Relaxed surfaces of ErTi2Fe9 (R-3m)

Miller indices refer to the conventional cell with roughly a = 4.9 Å, c = 23.5 Å. A slab's termination, or an adsorbate's site, needn't be the most stable one. Unless it was free, the lattice is the bulk crystal's, which may come from another functional.

A (0001) slab (2 Er, 18 Fe and 4 Ti atoms, net moment 37.7 μB), relaxed in r2SCAN with the first 11 atoms held:
24
Lattice="4.9205 0 0 -2.4602 4.2612 0 0 0 29.0493" pbc="T T F"
Fe 2.46 0.012 11.48
Fe 1.24 2.125 11.48
Fe 3.68 2.125 11.48
Er 0 0 13.508
Fe 2.46 1.42 13.501
Fe 0 2.841 13.514
Fe -1.22 2.136 15.535
Fe 1.22 2.136 15.535
Fe 0 4.25 15.535
Ti 0 0 16.932
Fe 2.46 1.42 17.455
Fe 0 1.399 7.68
Fe -1.249 3.562 7.68
Fe 1.249 3.562 7.68
Ti 2.46 1.42 8.994
Fe 0 2.841 9.546
Ti 0 0 10.086
Ti 0 2.841 17.956
Fe 1.224 0.707 19.378
Fe 3.696 0.707 19.378
Fe 2.46 2.848 19.378
Er 0 2.841 21.208
Fe 0 0 21.391
Fe 2.46 1.42 21.451

A (01-12) slab (3 Er, 27 Fe and 6 Ti atoms, net moment 56.7 μB), relaxed in r2SCAN with the first 12 atoms held:
36
Lattice="4.9205 0 0 0 8.3906 0 0 0 26.6114" pbc="T T F"
Fe 0 2.753 11.65
Er 2.46 6.948 11.65
Fe 0 0.461 12.347
Ti 2.46 1.779 12.809
Fe 1.24 4.317 12.973
Fe 3.68 4.317 12.973
Fe 0 6.473 12.988
Fe 2.46 5.98 14.32
Fe 1.22 8.136 14.335
Fe 3.7 8.136 14.335
Ti 0 2.283 14.5
Fe 2.46 3.601 14.962
Er 0 0.164 7.739
Fe 2.46 4.102 7.742
Fe 2.46 1.905 8.36
Ti 0 3.28 8.873
Fe 1.258 5.755 8.98
Fe 3.662 5.755 8.98
Fe 2.46 7.913 8.987
Fe 1.24 1.184 10.32
Fe 3.681 1.184 10.32
Fe 0 7.41 10.257
Ti 2.46 3.741 10.524
Fe 0 5.045 10.959
Fe 2.46 1.326 15.633
Er 0 5.453 15.694
Fe 2.46 7.373 16.345
Ti 0 0.284 16.657
Fe 1.197 2.874 17.046
Fe 3.723 2.874 17.046
Fe 2.46 4.998 17.213
Ti 2.46 0.841 18.243
Fe 1.191 6.818 18.326
Fe 3.729 6.818 18.326
Fe 0 4.548 18.431
Fe 0 1.467 18.75

A (10-11) slab (6 Er, 54 Fe and 12 Ti atoms, net moment 112.1 μB), relaxed in r2SCAN:
72
Lattice="4.9205 0 0 0 16.0437 0 0 0 27.8617" pbc="T T F"
Er 0 15.887 7.726
Fe 0 5.815 8.025
Fe 2.46 14.031 8.005
Ti 0 12.664 8.414
Ti 2.46 4.542 8.469
Fe 0 8.297 8.93
Fe 2.46 0.233 9.065
Fe 1.268 2.349 9.398
Fe 3.652 2.349 9.398
Fe 1.183 10.416 9.388
Fe 3.737 10.416 9.388
Fe 0 4.362 9.774
Fe 2.46 12.424 9.755
Fe 1.23 6.422 10.048
Fe 3.691 6.422 10.048
Fe 1.223 14.444 10.112
Fe 3.698 14.444 10.112
Fe 2.46 8.529 10.253
Fe 0 0.528 10.406
Ti 2.46 4.116 11.292
Ti 0 12.143 11.27
Fe 0 2.748 11.534
Fe 2.46 10.759 11.477
Er 0 8.756 11.774
Er 2.46 0.754 11.862
Fe 2.46 6.79 12.122
Fe 0 14.812 12.184
Ti 0 5.409 12.445
Ti 2.46 13.433 12.453
Fe 2.46 9.036 13.203
Fe 0 1.021 13.271
Fe 1.224 3.121 13.611
Fe 3.696 3.121 13.611
Fe 1.24 11.142 13.563
Fe 3.681 11.142 13.563
Fe 2.46 5.143 13.931
Fe 0 13.165 13.931
Fe 1.224 7.164 14.251
Fe 3.696 7.164 14.251
Fe 1.24 15.187 14.299
Fe 3.681 15.187 14.299
Fe 0 9.265 14.591
Fe 2.46 1.249 14.658
Ti 0 4.877 15.416
Ti 2.46 12.897 15.409
Fe 2.46 3.495 15.739
Fe 0 11.518 15.678
Er 2.46 9.531 15.999
Er 0 1.53 16.088
Fe 0 7.538 16.328
Fe 2.46 15.57 16.384
Ti 2.46 6.169 16.57
Ti 0 14.186 16.592
Fe 0 9.758 17.456
Fe 2.46 1.756 17.609
Fe 1.223 11.885 17.749
Fe 3.698 11.885 17.749
Fe 1.23 3.863 17.813
Fe 3.691 3.863 17.813
Fe 0 5.923 18.087
Fe 2.46 13.905 18.106
Fe 1.268 7.936 18.463
Fe 3.652 7.936 18.463
Fe 1.183 15.913 18.474
Fe 3.737 15.913 18.474
Fe 2.46 10.052 18.796
Fe 0 1.988 18.932
Ti 2.46 5.743 19.393
Ti 0 13.665 19.448
Fe 0 4.47 19.836
Fe 2.46 12.298 19.857
Er 0 10.442 20.136

A (02-21) slab (5 Er, 45 Fe and 10 Ti atoms, net moment 94.1 μB), relaxed in r2SCAN with the first 19 atoms held:
60
Lattice="4.9205 0 0 -2.4602 15.854 0 0 0 25.536" pbc="T T F"
Fe 0 1.636 11.016
Fe -1.22 9.565 10.999
Fe 1.22 9.565 10.999
Ti 2.46 3.029 11.13
Fe 2.46 7.475 11.53
Fe 2.46 11.413 11.884
Fe 2.46 15.351 12.238
Ti 0 3.944 12.638
Fe 2.46 5.336 12.752
Fe -1.22 13.261 12.769
Fe 1.22 13.261 12.769
Er 0 7.354 12.945
Fe 1.22 1.447 13.121
Fe 3.7 1.447 13.121
Fe 2.46 9.373 13.138
Ti 0 10.765 13.252
Fe 0 15.211 13.652
Fe 2.46 3.295 14.006
Fe 2.46 7.234 14.36
Fe 0 11.713 7.771
Fe 0 15.714 7.933
Fe 0 5.741 8.509
Ti 2.46 4.303 8.553
Fe -1.193 13.633 8.594
Fe 1.193 13.633 8.594
Er 2.46 7.746 8.7
Fe 1.276 1.815 8.886
Fe 3.644 1.815 8.886
Fe 0 9.723 8.914
Ti 2.46 11.194 9.08
Fe 2.46 15.615 9.28
Fe 0 3.686 9.742
Fe 0 7.607 10.138
Fe 1.242 5.544 10.645
Fe 3.679 5.544 10.645
Ti 0 12.085 10.554
Fe 2.46 13.474 10.631
Er 0 15.487 10.8
Ti 2.46 11.714 14.732
Fe 1.223 5.15 14.91
Fe 3.698 5.15 14.91
Fe 0 13.108 14.907
Er 2.46 15.11 15.101
Fe -1.239 9.164 15.249
Fe 1.239 9.164 15.249
Fe 2.46 1.23 15.268
Ti 0 2.632 15.278
Fe 0 7.076 15.783
Fe 0 11.046 16.141
Ti 2.46 3.524 16.695
Fe 0 15.002 16.669
Fe 0 4.771 16.938
Fe -1.277 12.928 17.006
Fe 1.277 12.928 17.006
Er 2.46 6.94 17.179
Fe 1.205 1.189 17.317
Fe 3.715 1.189 17.317
Ti 2.46 10.418 17.318
Fe 0 8.993 17.367
Fe 2.46 14.935 17.939

A (11-26) slab (5 Er, 45 Fe and 10 Ti atoms, net moment 94.2 μB), relaxed in r2SCAN:
60
Lattice="8.5225 0 0 2.8408 9.3029 0 0 0 25.7764" pbc="T T F"
Fe 7.103 4.893 7.719
Ti 4.204 1.591 8.634
Fe 1.344 1.948 8.693
Fe 5.032 4.302 8.711
Fe 9.174 4.345 8.735
Fe 5.743 6.682 8.711
Fe 8.481 6.73 8.68
Er 2.854 6.825 8.697
Fe 9.35 9.166 8.746
Fe 4.95 9.058 8.815
Ti 7.097 2.581 9.165
Fe 2.841 3.601 9.731
Fe 7.095 8.43 9.771
Ti 8.516 0.305 10.57
Fe 4.239 5.392 10.733
Fe 9.979 5.42 10.74
Fe 5.683 0.739 10.809
Fe 4.963 3.035 10.79
Fe 9.238 3.009 10.783
Er 7.113 5.444 10.821
Fe 4.992 7.755 10.797
Fe 9.25 7.755 10.784
Ti 2.82 1.178 11.152
Fe 7.111 2.385 11.845
Fe 2.838 7.127 11.844
Ti 7.103 8.311 12.619
Fe 0.707 1.737 12.875
Fe 4.953 1.713 12.897
Er 2.841 4.098 12.888
Fe 5.676 4.103 12.889
Fe 8.528 4.092 12.887
Fe 4.974 6.459 12.901
Fe 9.251 6.482 12.88
Fe 4.261 8.749 12.888
Ti 9.942 9.188 13.158
Fe 2.843 1.069 13.933
Fe 7.093 5.81 13.932
Ti 2.861 7.018 14.625
Fe 0.69 0.441 14.979
Fe 4.954 0.441 14.993
Fe 1.442 2.803 15.044
Fe 4.225 2.775 15.037
Er 7.091 2.752 14.955
Fe 4.966 5.187 14.994
Fe 9.241 5.161 14.986
Fe 8.521 7.456 14.968
Ti 5.689 7.891 15.206
Fe 2.84 4.595 16.046
Fe 9.95 9.069 16.005
Ti 7.107 5.615 16.612
Fe 5.03 3.85 17.042
Fe 7.695 8.332 17.031
Fe 3.573 8.44 16.962
Er 2.827 1.371 17.079
Fe 5.723 1.465 17.097
Fe 8.461 1.514 17.065
Fe 9.172 3.893 17.065
Fe 4.338 6.247 17.083
Ti 10 6.605 17.142
Fe 7.102 3.302 18.057

A (11-20) slab (5 Er, 45 Fe and 10 Ti atoms, net moment 94 μB), relaxed in r2SCAN with the first 24 atoms held:
60
Lattice="8.3906 0 0 -2.8855 8.0191 0 0 0 26.361" pbc="T T F"
Fe 5.76 1.324 11.34
Fe 1.188 2.686 11.32
Fe 4.317 5.333 11.32
Fe -0.254 6.695 11.34
Er 0 0 12.56
Ti 3.222 1.159 12.56
Fe 7.423 2.671 12.56
Fe 5.044 3.312 12.56
Fe 2.753 4.01 12.56
Fe 0.461 4.707 12.56
Fe -1.918 5.348 12.56
Ti 2.283 6.86 12.56
Fe 5.76 1.324 13.781
Fe 1.188 2.686 13.801
Fe 4.317 5.333 13.801
Fe -0.254 6.695 13.781
Fe 4.195 0 15.021
Fe 1.904 0.697 15.021
Fe -0.475 1.339 15.021
Ti 3.726 2.85 15.021
Er -1.443 4.01 15.021
Ti 1.779 5.169 15.021
Fe 5.98 6.68 15.021
Fe 3.601 7.322 15.021
Fe -0.986 2.767 7.604
Fe 6.491 5.252 7.604
Er 0 0 7.7
Fe 5.029 3.272 7.712
Fe 2.753 4.01 7.726
Fe 0.477 4.747 7.712
Ti 3.226 1.196 7.851
Ti 2.279 6.823 7.851
Fe 5.792 1.312 8.796
Fe 1.151 2.648 8.833
Fe 4.354 5.372 8.833
Fe -0.287 6.707 8.796
Fe 4.195 0 10.105
Fe 1.888 0.694 10.095
Fe 7.909 1.334 10.08
Ti 3.74 2.874 10.136
Er -1.443 4.01 10.112
Ti 1.765 5.145 10.136
Fe -2.404 6.685 10.08
Fe 3.617 7.325 10.095
Fe 5.782 1.338 16.28
Fe 1.142 2.692 16.254
Fe 4.364 5.328 16.254
Fe -0.277 6.681 16.28
Ti 3.201 1.176 17.357
Fe 2.753 4.01 17.436
Ti 2.305 6.843 17.357
Er 0 0 17.524
Fe 5.027 3.301 17.495
Fe 0.478 4.718 17.495
Fe 7.399 2.676 17.565
Fe -1.894 5.343 17.565
Fe 5.587 1.127 18.615
Fe 1.223 2.598 18.642
Fe 4.282 5.421 18.642
Fe -0.082 6.892 18.615

A (10-14) slab (3 Er, 27 Fe and 6 Ti atoms, net moment 56.8 μB), relaxed in r2SCAN:
36
Lattice="4.9205 0 0 0 9.727 0 0 0 25.1144" pbc="T T F"
Fe 0 1.378 7.929
Ti 0 6.777 7.916
Fe 0 3.847 7.971
Fe 1.217 9.082 8.595
Fe 3.704 9.082 8.595
Er 2.46 2.159 9.107
Fe 2.46 7.187 9.126
Fe 1.217 5.185 9.636
Fe 3.703 5.185 9.636
Fe 0 0.622 10.245
Fe 0 3.1 10.187
Ti 0 7.544 10.658
Ti 2.46 9.198 11.126
Fe 2.46 3.911 11.358
Fe 2.46 6.4 11.414
Fe 1.242 1.86 11.986
Fe 3.678 1.86 11.986
Er 0 4.749 12.557
Fe 0 9.612 12.557
Fe 1.242 7.638 13.128
Fe 3.678 7.638 13.128
Fe 2.46 3.098 13.7
Fe 2.46 5.587 13.757
Ti 2.46 0.3 13.988
Ti 0 1.954 14.456
Fe 0 6.398 14.927
Fe 0 8.876 14.87
Fe 1.217 4.312 15.478
Fe 3.703 4.312 15.478
Fe 2.46 2.311 15.988
Er 2.46 7.339 16.007
Fe 1.217 0.416 16.519
Fe 3.704 0.416 16.519
Fe 0 5.651 17.144
Ti 0 2.72 17.199
Fe 0 8.12 17.186

A (10-17) slab (4 Er, 36 Fe and 8 Ti atoms, net moment 76.6 μB), relaxed in r2SCAN with the first 20 atoms held:
48
Lattice="4.9205 0 0 -2.4602 12.6962 0 0 0 25.2676" pbc="T T F"
Fe 0 7.364 10.737
Fe 2.46 10.774 10.992
Fe 2.46 1.568 11.183
Fe 1.24 5.61 11.795
Fe 3.68 5.61 11.795
Ti 2.46 8.151 12.03
Er 0 2.685 12.062
Ti 0 9.914 12.093
Fe -1.22 12.456 12.328
Fe 1.22 12.456 12.328
Fe 2.46 3.801 12.94
Fe 0 7.292 13.131
Fe 2.46 10.701 13.386
Fe 2.46 1.415 13.642
Fe 0 4.905 13.833
Fe -1.22 8.947 14.445
Fe 1.22 8.947 14.445
Ti 0 0.555 14.743
Er 2.46 6.022 14.711
Ti 0 11.489 14.679
Fe 0 9.711 7.684
Fe 0 0.519 7.914
Fe 2.46 4.373 8.159
Fe 0 7.264 8.374
Fe 2.46 10.83 8.507
Fe 1.227 2.335 9.126
Fe 3.694 2.335 9.126
Ti 0 4.795 9.478
Er 0 11.977 9.48
Ti 2.46 6.636 9.555
Fe -1.23 9.104 9.636
Fe 1.23 9.104 9.636
Fe 0 0.488 10.241
Fe 2.46 3.97 10.465
Fe 1.222 3.096 14.948
Fe 3.698 3.096 14.948
Fe 0 7.151 15.683
Fe 2.46 10.618 15.809
Fe 2.46 1.381 16.113
Fe 0 4.698 16.345
Fe 2.46 8.217 16.463
Fe -1.233 12.303 17.013
Fe 1.233 12.303 17.013
Ti 0 2.177 17.172
Ti 2.46 3.888 17.196
Er 0 9.517 17.244
Fe 1.285 6.347 17.583
Fe 3.636 6.347 17.583

A (01-15) slab (4 Er, 36 Fe and 8 Ti atoms, net moment 75.3 μB), relaxed in r2SCAN with the first 17 atoms held:
48
Lattice="4.9205 0 0 2.4602 10.6194 0 0 0 27.7697" pbc="T T F"
Fe 4.92 7.935 11.855
Ti 2.46 1.766 12.038
Fe 3.68 9.926 12.683
Fe 6.161 9.926 12.683
Er 2.46 6.99 12.916
Fe 1.24 4.054 13.148
Fe 3.68 4.054 13.148
Ti 4.92 1.594 13.794
Fe 4.92 6.045 13.976
Fe 4.92 8.489 14.28
Fe 2.46 0.255 14.5
Fe 2.46 2.64 14.719
Fe 2.46 5.085 15.023
Ti 2.46 9.536 15.206
Fe 3.7 7.076 15.851
Fe 6.141 7.076 15.851
Er 4.92 4.14 16.084
Fe 2.46 1.082 7.717
Fe 2.46 3.554 7.97
Fe 2.46 5.839 8.219
Fe 2.46 8.431 8.457
Fe 4.92 0.263 8.648
Ti 4.92 4.592 8.956
Fe 1.25 2.163 9.495
Fe 3.67 2.163 9.495
Er 4.92 9.914 9.832
Fe 3.69 6.872 9.971
Fe 6.151 6.872 9.971
Ti 2.46 4.427 10.669
Fe 2.46 8.888 10.776
Fe 4.92 0.713 11.095
Fe 4.92 3.092 11.337
Fe 4.92 5.485 11.554
Fe 1.222 1.209 16.358
Fe 3.699 1.209 16.358
Ti 4.92 9.374 16.957
Fe 2.46 3.166 17.246
Fe 2.46 5.637 17.418
Fe 2.46 8.06 17.642
Fe 2.46 10.448 17.97
Fe 4.92 2.296 18.214
Ti 4.92 6.686 18.246
Fe 1.195 4.324 19.009
Fe 3.726 4.324 19.009
Er 2.46 1.126 19.203
Fe 3.729 8.922 19.436
Fe 6.111 8.922 19.436
Ti 2.46 6.561 19.824

A (01-18) slab (5 Er, 45 Fe and 10 Ti atoms, net moment 94.9 μB), relaxed in r2SCAN with the first 21 atoms held:
60
Lattice="4.9205 0 0 0 13.8368 0 0 0 27.381" pbc="T T F"
Fe 0 2.014 11.647
Fe 2.46 12.367 11.591
Fe 2.46 0.84 12.447
Fe 0 4.325 12.503
Fe 1.22 10.603 12.817
Fe 3.7 10.603 12.817
Ti 2.46 8.061 12.882
Fe 0 6.596 13.263
Er 0 13.515 13.263
Ti 2.46 5.131 13.643
Fe 1.22 2.589 13.709
Fe 3.7 2.589 13.709
Fe 0 8.868 14.022
Fe 2.46 12.352 14.078
Fe 2.46 0.825 14.934
Fe 0 11.178 14.878
Fe 1.24 7.104 15.248
Fe 3.68 7.104 15.248
Ti 0 4.562 15.313
Fe 2.46 3.097 15.694
Er 2.46 10.015 15.694
Fe 0 11.313 7.737
Fe 1.29 3.678 7.983
Fe 3.631 3.678 7.983
Ti 2.46 1.217 8.201
Fe 0 13.529 8.369
Er 0 6.828 8.494
Fe 1.198 9.576 8.853
Fe 3.722 9.576 8.853
Ti 2.46 12.098 8.86
Fe 0 1.99 9.164
Fe 2.46 5.493 9.209
Fe 0 4.373 9.918
Fe 2.46 7.823 10.01
Fe 1.235 0.251 10.393
Fe 3.685 0.251 10.393
Ti 0 11.558 10.485
Fe 2.46 10.084 10.815
Er 2.46 3.202 10.881
Fe 1.238 6.09 11.247
Fe 3.682 6.09 11.247
Ti 0 8.64 11.22
Ti 0 1.649 16.055
Fe 1.237 12.933 16.137
Fe 3.683 12.933 16.137
Fe 2.46 5.355 16.491
Fe 0 8.845 16.579
Fe 2.46 7.672 17.343
Fe 0 11.192 17.379
Ti 2.46 1.089 17.682
Fe 1.223 3.569 17.723
Fe 3.698 3.569 17.723
Er 0 6.406 17.975
Fe 0 13.482 18.152
Ti 2.46 11.972 18.349
Fe 1.289 9.498 18.537
Fe 3.631 9.498 18.537
Fe 0 1.843 18.885
Fe 2.46 5.277 19.028
Fe 0 4.179 19.682

A (11-23) slab (5 Er, 45 Fe and 10 Ti atoms, net moment 94 μB), relaxed in r2SCAN with the first 24 atoms held:
60
Lattice="8.3906 0 0 1.4427 8.3995 0 0 0 26.6085" pbc="T T F"
Er 6.948 0.248 11.319
Fe 7.423 3.049 11.317
Fe 7.916 5.846 11.321
Fe 5.044 2.742 11.881
Fe 1.188 4.131 11.922
Fe 5.76 6.943 11.9
Ti 3.222 8.094 12.338
Fe 2.753 2.41 12.493
Ti 3.726 5.125 12.649
Fe 4.317 0.688 13.065
Fe 0.461 2.077 13.106
Fe 1.188 6.275 13.087
Fe 6.473 1.771 13.67
Er 6.948 4.571 13.668
Fe 7.423 7.372 13.666
Fe 4.317 2.867 14.248
Fe 5.044 7.066 14.229
Fe 8.136 0.055 14.271
Ti 1.779 4.018 14.686
Fe 2.753 6.733 14.842
Ti 2.283 1.049 14.998
Fe 8.136 2.2 15.436
Fe 4.317 5.012 15.413
Fe 8.852 6.4 15.455
Ti 4.592 7.92 7.91
Fe 4.075 2.273 7.973
Ti 5.255 4.953 8.249
Fe 5.645 0.436 8.376
Fe 1.867 1.831 8.436
Fe 2.734 5.889 8.404
Fe 7.856 1.459 8.946
Fe 8.89 7.153 8.917
Er 8.487 4.299 8.986
Fe 5.769 2.619 9.534
Fe 6.521 6.807 9.504
Fe 2.599 8.206 9.586
Ti 3.218 3.761 10.059
Fe 4.183 6.505 10.183
Ti 3.742 0.816 10.368
Fe 1.16 1.943 10.721
Fe 5.775 4.768 10.73
Fe 1.87 6.153 10.722
Er 5.48 0.496 16.001
Fe 5.991 3.312 16.06
Fe 6.477 6.08 16.084
Fe 3.62 2.969 16.592
Fe 8.154 4.379 16.608
Fe 4.32 7.184 16.635
Ti 1.744 8.368 17.001
Fe 1.325 2.658 17.161
Ti 2.286 5.338 17.25
Fe 2.854 0.923 17.764
Fe 7.362 2.288 17.776
Fe 8.172 6.598 17.787
Fe 5.016 1.964 18.359
Er 5.372 4.842 18.375
Fe 5.98 7.664 18.383
Fe 3.382 7.228 18.792
Fe 6.741 0.271 18.908
Fe 2.913 3.203 18.872

A (1 0 -1 10) slab (5 Er, 45 Fe and 10 Ti atoms, net moment 96.2 μB), relaxed in r2SCAN with the first 24 atoms held:
60
Lattice="4.9205 0 0 0 16.2508 0 0 0 25.2505" pbc="T T F"
Fe 2.46 9.159 10.792
Fe 0 5.753 11.096
Er 2.46 13.879 11.096
Fe 2.46 2.348 11.4
Fe 1.22 11.037 11.836
Fe 3.7 11.037 11.836
Fe 0 15.124 11.78
Ti 0 8.491 12.019
Ti 2.46 6.741 12.243
Fe 1.24 4.195 12.426
Fe 3.68 4.195 12.426
Fe 2.46 0.108 12.482
Fe 0 12.884 12.863
Er 0 1.353 13.166
Fe 2.46 9.478 13.166
Fe 0 6.072 13.47
Fe 2.46 2.597 13.851
Fe 1.24 14.761 13.906
Fe 3.68 14.761 13.906
Ti 2.46 12.215 14.089
Ti 0 10.465 14.314
Fe 1.22 7.919 14.497
Fe 3.7 7.919 14.497
Fe 0 3.832 14.552
Fe 1.2 3.529 7.74
Fe 3.72 3.529 7.74
Fe 0 7.562 7.696
Ti 0 1.045 8.064
Fe 2.46 8.835 8.322
Fe 1.288 13.086 8.325
Fe 3.632 13.086 8.325
Ti 2.46 15.582 8.291
Fe 0 5.364 8.76
Fe 2.46 2.001 8.956
Er 0 10.047 9.202
Fe 0 14.919 9.258
Fe 1.239 7.292 9.728
Fe 3.682 7.292 9.728
Fe 2.46 11.395 9.682
Ti 2.46 4.772 9.897
Ti 0 3.03 10.225
Fe 0 12.637 10.334
Fe 1.222 0.476 10.387
Fe 3.698 0.476 10.387
Fe 2.46 0.355 14.943
Er 2.46 5.11 15.13
Fe 0 13.201 15.268
Fe 2.46 9.822 15.593
Fe 0 6.381 15.931
Fe 1.225 2.19 15.992
Fe 3.695 2.19 15.992
Ti 0 15.973 16.056
Ti 2.46 14.15 16.28
Fe 2.46 7.52 16.572
Fe 1.222 11.659 16.573
Fe 3.698 11.659 16.573
Fe 0 4.178 16.884
Er 0 8.989 17.105
Fe 2.46 0.329 17.283
Fe 0 13.847 17.508
